Relaxed point defects in InNaO2 (R-3m)

Each is one defect in a periodic cell, named by the atoms that it adds and removes. Nearby atoms may have rearranged, and its site needn't be the most stable one. Unless it was free, the lattice is the bulk crystal's, which may come from another functional.

Ca in place of one In atom (CaIn14Na15O30, charge -1), loosely relaxed in r2SCAN:
60
Lattice="4.8613 -8.4199 0 -3.2408 -7.4844 5.4382 -8.1021 -0.9355 -5.4382" pbc="T T T"
O -6.481 -5.612 -4.275
O -4.953 -8.365 -4.215
O -8.104 -2.914 -4.215
Na -4.849 -10.286 -2.738
Na -1.624 -10.28 -2.739
Na -6.497 -7.482 -2.717
Na -3.24 -7.486 -2.735
Na -8.107 -4.692 -2.718
Na -4.867 -4.682 -2.724
Na -3.254 -1.874 -2.726
O -4.853 -12.147 -1.167
O -6.467 -9.356 -1.167
O -0.011 -9.355 -1.17
O -3.237 -9.35 -1.175
O -8.093 -6.541 -1.182
O -4.857 -6.545 -1.171
O -1.622 -6.546 -1.175
O 1.614 -6.54 -1.193
O -3.247 -3.754 -1.173
O -0.001 -3.752 -1.195
O -6.476 -3.741 -1.175
O -1.713 -0.989 -1.232
In -4.872 -14.044 0.001
In -6.486 -11.228 -0.001
In -3.24 -11.225 -0.006
In 0.004 -11.224 -0.006
In -8.12 -8.422 0
In -4.864 -8.42 -0.002
In -1.617 -8.417 -0.004
In 1.64 -8.415 -0.006
In -6.486 -5.614 -0.001
In -3.24 -5.612 -0.002
In 0.007 -5.608 -0.005
In -1.609 -2.793 -0.006
O -4.767 -15.848 1.225
O -6.48 -13.083 1.189
O -3.234 -13.082 1.167
O -0.006 -13.096 1.168
O -8.094 -10.297 1.187
O -4.858 -10.29 1.17
O -1.624 -10.292 1.164
O 1.611 -10.296 1.175
O -6.47 -7.481 1.163
O -3.244 -7.486 1.168
O -0.013 -7.481 1.159
O -1.628 -4.69 1.16
Na -3.227 -14.961 2.721
Na -4.861 -12.161 2.716
Na -1.612 -12.152 2.719
Na 1.627 -12.143 2.712
Na -3.247 -9.351 2.73
Na 0.014 -9.354 2.71
Na -1.632 -6.551 2.731
Na -4.859 -6.55 2.728
O 1.623 -13.922 4.208
O -1.527 -8.472 4.209
O 0.001 -11.224 4.269
In 0.01 -13.109 5.435
In -1.629 -10.277 5.435
Ca -3.24 -7.483 5.434

Ca in place of one In atom (CaIn14Na15O30, charge +1), loosely relaxed in r2SCAN:
60
Lattice="4.8613 -8.4199 0 -3.2408 -7.4844 5.4382 -8.1021 -0.9355 -5.4382" pbc="T T T"
In -4.987 -6.54 -5.289
In -6.55 -3.852 -5.299
Ca -3.358 -9.422 -5.09
O -5.025 -8.319 -4.157
O -6.568 -5.658 -4.18
O -8.105 -3 -4.159
Na -4.929 -10.336 -2.663
Na -1.602 -10.297 -2.671
Na -3.227 -7.464 -2.679
Na -3.261 -1.867 -2.72
Na -6.519 -7.479 -2.649
Na -8.117 -4.704 -2.643
Na -4.895 -4.686 -2.648
O -4.916 -12.246 -1.156
O -6.586 -9.362 -1.165
O -3.288 -9.393 -1.198
O -0.016 -9.366 -1.182
O -4.862 -6.546 -1.177
O -1.614 -6.538 -1.219
O 1.701 -6.518 -1.182
O -3.268 -3.752 -1.203
O 0.049 -3.689 -1.194
O -1.7 -0.98 -1.169
O -1.618 -12.148 -1.142
O -8.01 -6.493 -1.127
In -0.021 -5.623 -0.081
In -6.514 -11.241 -0.024
In -3.253 -11.232 0.016
In -0.005 -11.218 0.009
In -4.881 -8.424 -0.022
In -1.643 -8.435 -0.048
In 1.616 -8.435 -0.024
In -3.25 -5.615 -0.031
In -1.647 -2.802 -0.033
In -4.784 -14.081 0.058
In -8.11 -8.329 0.054
In -6.438 -5.588 0.053
O -6.513 -13.185 1.084
O -8.205 -10.275 1.078
O -4.919 -10.312 1.141
O -3.239 -7.492 1.106
O 0.005 -7.494 1.083
O -1.624 -4.66 1.088
O -3.223 -13.065 1.209
O 0.036 -13.088 1.207
O -1.636 -10.265 1.186
O 1.608 -10.294 1.192
O -6.444 -7.486 1.194
O -4.754 -15.841 1.313
Na -1.377 -6.409 2.397
Na 1.647 -12.122 2.641
Na 0.029 -9.345 2.638
Na -3.184 -14.958 2.747
Na -4.859 -12.143 2.699
Na -1.601 -12.138 2.711
Na -3.299 -9.254 2.716
Na -4.783 -6.646 2.734
O -1.889 -7.609 4.09
O -2.666 -6.261 4.088
O -0.059 -11.256 4.32

Ca in place of one In atom (CaIn14Na15O30, atomic moments summing to 0.9 μB), relaxed in r2SCAN:
60
Lattice="4.8613 -8.4199 0 -3.2408 -7.4844 5.4382 -8.1021 -0.9355 -5.4382" pbc="T T T"
Ca -3.245 -9.354 -5.433
In -4.858 -6.557 -5.432
O -6.483 -5.612 -4.274
O -4.963 -8.364 -4.213
O -8.104 -2.923 -4.217
Na -4.863 -10.291 -2.72
Na -1.624 -10.291 -2.724
Na -6.508 -7.481 -2.701
Na -3.242 -7.481 -2.72
Na -8.116 -4.698 -2.703
Na -4.87 -4.684 -2.713
Na -1.623 -4.677 -2.716
Na -3.261 -1.88 -2.722
O -4.861 -12.147 -1.158
O -6.474 -9.355 -1.156
O -0.014 -9.354 -1.163
O -3.244 -9.349 -1.172
O -8.103 -6.546 -1.17
O -4.863 -6.548 -1.162
O -1.631 -6.549 -1.168
O 1.617 -6.538 -1.173
O -3.252 -3.754 -1.167
O -6.481 -3.74 -1.171
O 0 -3.746 -1.18
O -1.718 -0.986 -1.217
In -4.864 -14.034 0.014
In -6.482 -11.226 0.017
In -3.239 -11.224 0.003
In -0.002 -11.229 0.003
In -8.113 -8.42 0.011
In -4.862 -8.421 0.007
In -1.626 -8.419 0.001
In 1.623 -8.419 -0.005
In -6.487 -5.608 0.005
In -3.247 -5.611 0.006
In -0.009 -5.611 -0.009
In -1.625 -2.805 -0.007
In 1.61 -2.797 0.001
O -4.771 -15.852 1.224
O -6.489 -13.092 1.186
O -3.237 -13.083 1.174
O -0.007 -13.098 1.177
O -8.107 -10.3 1.181
O -4.859 -10.29 1.176
O -1.624 -10.29 1.171
O 1.614 -10.292 1.178
O -6.475 -7.484 1.168
O -3.245 -7.487 1.179
O -0.014 -7.482 1.164
O -1.628 -4.69 1.168
Na -3.227 -14.959 2.728
Na -1.618 -12.158 2.721
Na 1.626 -12.14 2.711
Na -3.246 -9.355 2.727
Na 0.017 -9.357 2.709
Na -4.862 -6.55 2.732
Na -1.625 -6.547 2.728
O 1.614 -13.916 4.224
O -1.529 -8.475 4.22
O -0.007 -11.227 4.282
